Relaxed structures from a DFT study of a free-standing (10-10) film of 3 cation layers cut from wurtzite (P63mc) GaN; bare

They can include metastable forms, forms that only their symmetry keeps from distorting, and reference structures, such as a clean host or a free molecule. Many lattices were held, and may come from another functional. Learned potentials proposed many of the starting structures, and made any amorphous part.

A film (6 Ga and 6 N atoms), relaxed in r2SCAN+rVV10:
12
Lattice="3.1847 0 0 0 5.1883 0 0 0 20.4" pbc="T T F"
N 0 1.965 7.002
Ga 0.001 0.169 7.265
Ga 1.593 2.59 7.792
N 1.593 4.535 7.888
N 1.593 1.964 9.737
Ga 1.593 0.018 9.807
Ga 0.001 2.612 10.594
N 0.001 4.559 10.663
N 0.001 1.941 12.512
Ga 0.001 5.184 12.609
Ga 1.593 2.763 13.136
N 1.593 4.559 13.398
